Relaxed structures from a DFT study of interstitial Ta at the 90° Shockley partial in Si (Fd-3m)

They can include metastable forms and reference structures, such as a clean host or a free molecule. Learned potentials proposed many of the starting structures, and made any amorphous part.

The defect in the dipole's cell (Si576Ta, net moment 1 μB), relaxed in r2SCAN:
577
Lattice="18.8602 -18.9094 0.0129 21.0645 18.9094 -0.0214 0 0 15.3992" pbc="T T T"
Si 19.641 -16.15 0.02
Si 21.827 -15.346 0.021
Si 15.053 -13.021 0.008
Si 21.734 -12.99 0.015
Si 17.277 -12.215 0.014
Si 23.917 -12.161 0.014
Si 10.54 -9.889 0.008
Si 17.252 -9.85 0.012
Si 23.891 -9.822 0.011
Si 19.479 -9.058 0.013
Si 19.513 -6.699 0.014
Si 26.112 -6.709 0.005
Si 28.319 -5.956 0.03
Si 8.261 -5.885 0.008
Si 15.065 -5.907 0.006
Si 21.741 -5.903 0.013
Si 34.862 -3.677 0.023
Si 15.165 -3.539 0.007
Si 21.846 -3.547 0.015
Si 3.689 -2.753 0.02
Si 17.438 -2.764 0.009
Si 24.076 -2.748 0.014
Si 17.729 -0.414 0.016
Si 24.304 -0.396 0.013
Si 36.78 -0.41 -0.001
Si 34.575 0.347 0.014
Si 1.109 0.401 0.036
Si 19.964 0.395 0.003
Si 20.243 2.745 0.011
Si 26.924 2.741 0.009
Si 33.976 2.658 0.006
Si 7.338 2.793 0.003
Si 13.737 2.892 0.02
Si 22.487 3.549 0.012
Si 29.233 3.457 0.043
Si 36.191 3.524 -0.007
Si 15.946 3.599 0.01
Si 29.322 5.844 0.017
Si 16.012 5.934 0.011
Si 22.605 5.907 0.006
Si 31.585 6.609 -0.009
Si 18.222 6.705 0.005
Si 24.846 6.691 0.009
Si 18.251 9.049 0.007
Si 11.641 9.067 -0.007
Si 24.885 9.055 0.003
Si 13.851 9.818 0.026
Si 20.456 9.848 -0.001
Si 27.12 9.837 0.009
Si 20.43 12.203 -0.002
Si 27.102 12.211 -0.001
Si 16.049 12.908 0.003
Si 22.636 12.998 -0.005
Si 22.548 15.356 -0.006
Si 18.14 16.132 0.003
Si 28.352 -3.624 0.052
Si 3.368 -0.393 0.084
Si 7.634 0.43 0.073
Si 13.845 12.152 0.07
Si 30.548 -2.935 0.213
Si 13.343 0.61 0.267
Si 31.277 -0.655 0.73
Si 11.131 0.617 1.259
Si 11.721 -3.431 1.806
Si 33.417 -0.626 1.791
Si 10.572 2.868 1.763
Si 16.316 -16.155 1.934
Si 18.517 -15.347 1.941
Si 18.416 -12.991 1.936
Si 25.022 -12.955 1.925
Si 13.886 -12.271 1.933
Si 20.624 -12.199 1.937
Si 13.886 -9.877 1.927
Si 20.592 -9.843 1.935
Si 27.185 -9.813 1.91
Si 9.427 -9.052 1.936
Si 16.126 -9.072 1.939
Si 29.404 -9.091 1.93
Si 22.8 -9.041 1.938
Si 29.405 -6.77 1.939
Si 16.162 -6.695 1.943
Si 22.829 -6.691 1.938
Si 9.436 -6.645 1.926
Si 18.409 -5.914 1.941
Si 25.044 -5.908 1.932
Si 11.687 -5.832 1.867
Si 18.513 -3.55 1.946
Si 25.128 -3.555 1.941
Si 4.841 -3.528 1.948
Si 20.761 -2.755 1.941
Si 14.056 -2.707 1.911
Si 20.988 -0.399 1.948
Si 27.584 -0.428 1.888
Si 23.229 0.408 1.928
Si 37.771 0.404 1.935
Si 16.957 2.747 1.939
Si 4.076 2.764 1.936
Si 23.574 2.754 1.941
Si 32.716 3.36 1.924
Si 19.18 3.543 1.939
Si 6.226 3.612 1.908
Si 12.705 3.729 1.924
Si 32.709 5.779 1.915
Si 19.29 5.897 1.932
Si 25.959 5.897 1.936
Si 12.729 6.037 1.933
Si 14.946 6.732 1.935
Si 21.511 6.7 1.931
Si 8.339 6.773 1.865
Si 28.256 9.04 1.934
Si 14.957 9.058 1.946
Si 21.553 9.059 1.928
Si 17.16 9.83 1.936
Si 23.776 9.854 1.926
Si 17.137 12.166 1.941
Si 23.758 12.217 1.924
Si 19.323 12.983 1.927
Si 25.981 13.016 1.924
Si 19.239 15.333 1.925
Si 21.419 16.144 1.922
Si 21.127 18.504 1.938
Si 31.601 -6.006 2.022
Si 33.801 -2.921 1.953
Si 27.342 -2.784 1.967
Si 7.065 -2.704 1.957
Si 14.523 -0.378 2.012
Si 4.492 0.419 2.005
Si 16.74 0.394 1.965
Si 30.361 2.631 1.983
Si 25.855 3.53 1.953
Si 28.225 6.646 1.956
Si 31.62 -3.68 2.11
Si 6.802 -0.336 2.11
Si 29.811 0.309 2.248
Si 11.233 -0.344 3.464
Si 34.371 0.34 3.729
Si 9.464 3.687 3.698
Si 26.086 -9.065 3.843
Si 12.773 -9.04 3.844
Si 12.791 -6.639 3.824
Si 10.663 -2.652 3.754
Si 24.288 -0.401 3.841
Si 36.648 -0.418 3.809
Si 26.516 0.366 3.799
Si 33.994 2.694 3.823
Si 13.676 2.78 3.831
Si 36.213 3.529 3.832
Si 9.446 6.011 3.767
Si 31.601 6.625 3.846
Si 24.902 9.076 3.849
Si 27.142 9.874 3.848
Si 27.146 12.262 3.843
Si 22.627 12.99 3.848
Si 22.536 15.345 3.846
Si 18.137 16.137 3.848
Si 19.645 -16.145 3.869
Si 21.83 -15.34 3.871
Si 15.063 -13.016 3.855
Si 21.73 -12.99 3.863
Si 17.286 -12.216 3.861
Si 23.922 -12.191 3.86
Si 10.543 -9.879 3.857
Si 17.259 -9.852 3.86
Si 23.887 -9.848 3.859
Si 19.484 -9.062 3.861
Si 19.518 -6.702 3.861
Si 26.091 -6.738 3.855
Si 28.307 -6.035 3.858
Si 15.052 -5.877 3.866
Si 21.742 -5.904 3.862
Si 8.326 -5.806 3.86
Si 28.337 -3.728 3.866
Si 34.853 -3.639 3.897
Si 15.124 -3.5 3.874
Si 21.843 -3.549 3.863
Si 8.317 -3.391 3.853
Si 3.668 -2.759 3.866
Si 24.067 -2.755 3.862
Si 17.416 -2.749 3.874
Si 3.354 -0.399 3.878
Si 17.695 -0.398 3.938
Si 1.127 0.409 3.862
Si 13.427 0.422 3.905
Si 19.953 0.397 3.9
Si 20.247 2.747 3.866
Si 26.969 2.702 3.875
Si 7.292 2.895 3.86
Si 29.312 3.419 3.94
Si 15.893 3.544 3.858
Si 22.49 3.552 3.862
Si 29.345 5.821 3.894
Si 15.989 5.894 3.857
Si 22.611 5.914 3.855
Si 18.203 6.679 3.857
Si 24.854 6.705 3.854
Si 11.638 6.773 3.854
Si 18.241 9.027 3.856
Si 11.638 9.092 3.861
Si 13.859 9.806 3.876
Si 20.445 9.837 3.853
Si 13.852 12.127 3.902
Si 20.423 12.192 3.851
Si 16.036 12.934 3.871
Si 30.478 -2.877 4.022
Si 7.714 0.607 4.123
Si 29.907 -0.621 4.47
Si 9.912 0.609 5.127
Si 27.711 -0.603 5.544
Si 10.441 2.854 5.631
Si 11.711 -3.439 5.74
Si 33.478 -0.434 5.715
Si 37.733 0.395 5.734
Si 8.353 6.753 5.717
Si 16.303 -16.159 5.787
Si 18.509 -15.356 5.794
Si 18.411 -12.998 5.791
Si 25.02 -12.94 5.799
Si 13.939 -12.211 5.78
Si 20.62 -12.206 5.791
Si 20.586 -9.851 5.789
Si 13.913 -9.835 5.769
Si 27.192 -9.824 5.764
Si 16.148 -9.051 5.783
Si 22.794 -9.056 5.784
Si 29.398 -9.062 5.796
Si 9.427 -9.05 5.783
Si 16.179 -6.685 5.781
Si 22.818 -6.709 5.787
Si 29.401 -6.74 5.803
Si 9.435 -6.649 5.783
Si 31.611 -6.012 5.829
Si 18.424 -5.908 5.786
Si 25.029 -5.936 5.781
Si 11.682 -5.837 5.763
Si 25.096 -3.599 5.787
Si 4.828 -3.543 5.78
Si 18.529 -3.55 5.787
Si 27.309 -2.887 5.772
Si 20.778 -2.752 5.79
Si 33.722 -2.804 5.78
Si 7.038 -2.708 5.771
Si 14.016 -2.7 5.823
Si 21.054 -0.402 5.8
Si 4.342 0.414 5.823
Si 23.292 0.406 5.784
Si 16.938 2.743 5.789
Si 30.633 2.685 5.843
Si 4.079 2.776 5.785
Si 23.584 2.757 5.783
Si 19.168 3.536 5.785
Si 25.858 3.534 5.777
Si 32.861 3.504 5.775
Si 6.234 3.635 5.803
Si 12.652 3.585 5.758
Si 12.697 5.93 5.766
Si 19.285 5.893 5.782
Si 25.96 5.902 5.775
Si 32.783 5.877 5.767
Si 14.914 6.679 5.781
Si 21.507 6.694 5.778
Si 28.215 6.679 5.782
Si 14.944 9.013 5.789
Si 21.551 9.053 5.776
Si 28.251 9.062 5.773
Si 17.149 9.804 5.781
Si 23.773 9.848 5.772
Si 17.136 12.143 5.779
Si 23.754 12.209 5.769
Si 19.317 12.982 5.774
Si 25.974 13.006 5.765
Si 19.24 15.339 5.772
Si 21.423 16.148 5.773
Si 21.133 18.512 5.763
Si 31.593 -3.69 5.886
Si 6.543 -0.372 5.883
Si 16.57 0.402 5.859
Si 14.252 -0.338 5.955
Si 31.282 0.377 6.037
Si 9.818 -0.373 7.311
Si 10.413 -2.682 7.598
Si 26.761 0.343 7.561
Si 34.51 0.354 7.649
Si 9.46 3.679 7.59
Si 9.436 6.002 7.645
Si 19.643 -16.147 7.722
Si 21.83 -15.343 7.723
Si 15.067 -13.003 7.713
Si 21.737 -12.986 7.717
Si 17.289 -12.206 7.717
Si 23.921 -12.155 7.716
Si 10.547 -9.866 7.711
Si 17.26 -9.84 7.714
Si 23.898 -9.814 7.712
Si 12.784 -9.056 7.696
Si 19.486 -9.052 7.715
Si 26.105 -9.031 7.689
Si 12.814 -6.671 7.675
Si 19.52 -6.692 7.716
Si 26.13 -6.69 7.706
Si 8.263 -5.883 7.708
Si 15.07 -5.9 7.708
Si 21.749 -5.899 7.715
Si 28.344 -5.926 7.724
Si 28.399 -3.582 7.73
Si 34.831 -3.638 7.679
Si 8.192 -3.51 7.7
Si 15.168 -3.534 7.709
Si 21.856 -3.54 7.717
Si 3.694 -2.752 7.721
Si 17.442 -2.76 7.713
Si 24.092 -2.746 7.71
Si 17.734 -0.411 7.72
Si 24.441 -0.402 7.652
Si 36.733 -0.416 7.678
Si 1.128 0.405 7.73
Si 19.973 0.394 7.706
Si 20.243 2.744 7.708
Si 27.009 2.708 7.663
Si 34.012 2.694 7.707
Si 7.337 2.793 7.704
Si 13.734 2.892 7.721
Si 22.487 3.548 7.702
Si 29.317 3.467 7.687
Si 36.223 3.541 7.703
Si 15.943 3.599 7.712
Si 16.011 5.932 7.71
Si 22.604 5.907 7.702
Si 29.348 5.857 7.687
Si 31.606 6.643 7.689
Si 11.639 6.745 7.687
Si 18.22 6.703 7.707
Si 24.844 6.693 7.696
Si 18.252 9.046 7.706
Si 11.639 9.069 7.696
Si 24.885 9.058 7.697
Si 13.857 9.795 7.71
Si 20.456 9.849 7.7
Si 27.118 9.85 7.694
Si 13.849 12.118 7.721
Si 20.432 12.202 7.697
Si 27.102 12.219 7.692
Si 16.032 12.933 7.688
Si 22.638 12.999 7.696
Si 22.553 15.356 7.695
Si 18.125 16.13 7.69
Si 30.621 -2.87 7.843
Si 3.381 -0.392 7.781
Si 7.637 0.431 7.774
Si 13.339 0.61 7.969
Si 31.15 -0.593 8.181
Si 11.13 0.617 8.961
Si 33.294 -0.62 9.412
Si 11.721 -3.428 9.508
Si 10.571 2.868 9.463
Si 16.32 -16.153 9.643
Si 18.52 -15.344 9.648
Si 18.419 -12.989 9.641
Si 25.021 -12.954 9.627
Si 13.893 -12.261 9.636
Si 20.627 -12.195 9.64
Si 13.89 -9.868 9.629
Si 20.597 -9.839 9.637
Si 27.182 -9.813 9.612
Si 16.13 -9.066 9.641
Si 29.396 -9.084 9.633
Si 9.428 -9.045 9.638
Si 22.806 -9.035 9.639
Si 29.395 -6.761 9.643
Si 16.167 -6.69 9.644
Si 22.839 -6.685 9.639
Si 9.437 -6.64 9.629
Si 18.415 -5.909 9.643
Si 25.055 -5.897 9.632
Si 11.688 -5.829 9.57
Si 4.842 -3.53 9.649
Si 18.523 -3.545 9.648
Si 25.151 -3.544 9.638
Si 33.767 -2.904 9.618
Si 20.776 -2.751 9.641
Si 14.056 -2.706 9.613
Si 21.045 -0.399 9.626
Si 27.599 -0.42 9.613
Si 23.318 0.397 9.582
Si 37.774 0.406 9.592
Si 16.957 2.75 9.64
Si 23.592 2.75 9.613
Si 4.077 2.764 9.637
Si 32.733 3.386 9.619
Si 19.181 3.543 9.636
Si 25.871 3.519 9.592
Si 6.226 3.613 9.609
Si 12.704 3.728 9.625
Si 32.716 5.8 9.616
Si 19.291 5.896 9.631
Si 25.966 5.892 9.607
Si 12.729 6.036 9.632
Si 14.947 6.728 9.635
Si 21.512 6.699 9.628
Si 28.219 6.677 9.61
Si 8.338 6.773 9.566
Si 14.959 9.052 9.638
Si 21.554 9.058 9.627
Si 28.252 9.061 9.613
Si 17.158 9.835 9.627
Si 23.777 9.853 9.623
Si 17.133 12.176 9.62
Si 23.759 12.216 9.623
Si 19.321 12.985 9.621
Si 25.982 13.014 9.623
Si 19.23 15.334 9.615
Si 21.413 16.144 9.615
Si 21.129 18.505 9.614
Si 31.613 -6.078 9.672
Si 31.633 -3.777 9.731
Si 27.374 -2.774 9.659
Si 7.066 -2.704 9.658
Si 14.523 -0.377 9.712
Si 4.495 0.419 9.706
Si 16.738 0.396 9.665
Si 29.786 0.425 9.724
Si 30.364 2.726 9.671
Si 6.804 -0.337 9.81
Si 11.232 -0.344 11.166
Si 30.918 -0.57 11.448
Si 34.382 0.314 11.358
Si 9.464 3.686 11.399
Si 12.77 -9.043 11.546
Si 26.095 -9.046 11.545
Si 12.791 -6.641 11.526
Si 10.661 -2.652 11.456
Si 24.315 -0.389 11.541
Si 36.666 -0.409 11.463
Si 26.539 0.418 11.519
Si 33.962 2.661 11.528
Si 13.678 2.78 11.53
Si 22.502 3.546 11.544
Si 36.188 3.512 11.541
Si 22.616 5.908 11.547
Si 9.446 6.01 11.466
Si 31.591 6.621 11.547
Si 24.86 6.696 11.538
Si 24.903 9.069 11.542
Si 27.143 9.869 11.545
Si 20.42 12.193 11.548
Si 27.146 12.258 11.543
Si 22.625 12.989 11.546
Si 22.53 15.345 11.542
Si 18.131 16.145 11.536
Si 19.647 -16.144 11.571
Si 21.833 -15.336 11.572
Si 15.05 -13.031 11.559
Si 21.735 -12.985 11.565
Si 17.276 -12.222 11.564
Si 23.927 -12.182 11.561
Si 10.543 -9.881 11.561
Si 17.256 -9.857 11.561
Si 23.895 -9.836 11.56
Si 19.483 -9.062 11.562
Si 19.522 -6.702 11.562
Si 26.109 -6.711 11.559
Si 28.317 -5.97 11.564
Si 15.051 -5.878 11.566
Si 21.749 -5.898 11.562
Si 8.324 -5.806 11.563
Si 28.369 -3.643 11.589
Si 34.844 -3.635 11.556
Si 15.126 -3.5 11.573
Si 21.862 -3.543 11.564
Si 8.315 -3.391 11.555
Si 30.55 -2.898 11.598
Si 3.664 -2.762 11.564
Si 17.418 -2.749 11.571
Si 24.094 -2.743 11.563
Si 3.347 -0.401 11.573
Si 17.71 -0.399 11.625
Si 1.118 0.408 11.551
Si 13.426 0.422 11.604
Si 19.977 0.394 11.576
Si 20.256 2.746 11.557
Si 26.93 2.756 11.551
Si 7.293 2.895 11.56
Si 15.894 3.548 11.56
Si 29.222 3.539 11.574
Si 15.989 5.9 11.561
Si 29.314 5.899 11.555
Si 18.204 6.682 11.554
Si 11.639 6.773 11.553
Si 18.24 9.031 11.55
Si 11.637 9.093 11.557
Si 13.863 9.794 11.572
Si 20.446 9.838 11.552
Si 13.866 12.113 11.572
Si 16.042 12.938 11.553
Si 7.711 0.606 11.825
Si 9.911 0.609 12.828
Si 10.443 2.854 13.331
Si 11.711 -3.441 13.44
Si 33.682 -0.446 13.432
Si 37.726 0.394 13.423
Si 8.353 6.751 13.416
Si 16.296 -16.161 13.487
Si 18.504 -15.356 13.494
Si 18.411 -12.997 13.49
Si 25.02 -12.941 13.498
Si 13.883 -12.276 13.48
Si 20.621 -12.201 13.49
Si 13.885 -9.881 13.468
Si 20.592 -9.843 13.488
Si 27.189 -9.826 13.462
Si 9.424 -9.055 13.486
Si 16.126 -9.078 13.482
Si 29.396 -9.066 13.492
Si 22.802 -9.039 13.484
Si 9.433 -6.652 13.484
Si 16.168 -6.704 13.479
Si 22.835 -6.686 13.487
Si 29.375 -6.742 13.501
Si 31.611 -6.096 13.522
Si 18.415 -5.919 13.484
Si 25.05 -5.893 13.484
Si 11.68 -5.839 13.463
Si 18.526 -3.558 13.483
Si 4.825 -3.548 13.48
Si 25.154 -3.54 13.493
Si 20.776 -2.755 13.485
Si 27.375 -2.759 13.507
Si 33.834 -2.839 13.506
Si 7.034 -2.708 13.471
Si 14.016 -2.701 13.521
Si 21.043 -0.403 13.49
Si 27.56 -0.394 13.454
Si 4.33 0.412 13.523
Si 16.579 0.402 13.55
Si 23.273 0.409 13.476
Si 29.757 0.418 13.512
Si 16.944 2.744 13.487
Si 30.342 2.698 13.481
Si 4.079 2.775 13.484
Si 23.569 2.76 13.482
Si 32.718 3.332 13.473
Si 19.177 3.535 13.479
Si 25.833 3.55 13.48
Si 6.234 3.634 13.503
Si 12.654 3.585 13.457
Si 32.711 5.762 13.467
Si 12.699 5.93 13.464
Si 19.289 5.894 13.478
Si 25.95 5.912 13.476
Si 14.913 6.689 13.486
Si 21.514 6.69 13.474
Si 28.207 6.68 13.492
Si 14.941 9.028 13.5
Si 21.553 9.05 13.473
Si 28.246 9.06 13.48
Si 17.15 9.807 13.476
Si 23.777 9.84 13.47
Si 17.135 12.147 13.472
Si 23.753 12.204 13.467
Si 19.316 12.986 13.472
Si 25.974 12.999 13.467
Si 19.23 15.342 13.468
Si 21.416 16.148 13.468
Si 21.127 18.513 13.454
Si 31.655 -3.798 13.609
Si 6.535 -0.373 13.583
Ta 31.43 -1.327 13.686
Si 14.258 -0.338 13.65
Si 9.816 -0.374 15.011
Si 10.412 -2.683 15.297
Si 9.461 3.679 15.289
Si 9.438 6.003 15.343
Si 12.774 -9.072 15.394
Si 26.096 -9.044 15.388
Si 12.81 -6.682 15.373
Si 8.19 -3.511 15.398
Si 26.537 0.404 15.384
Si 11.642 6.743 15.384
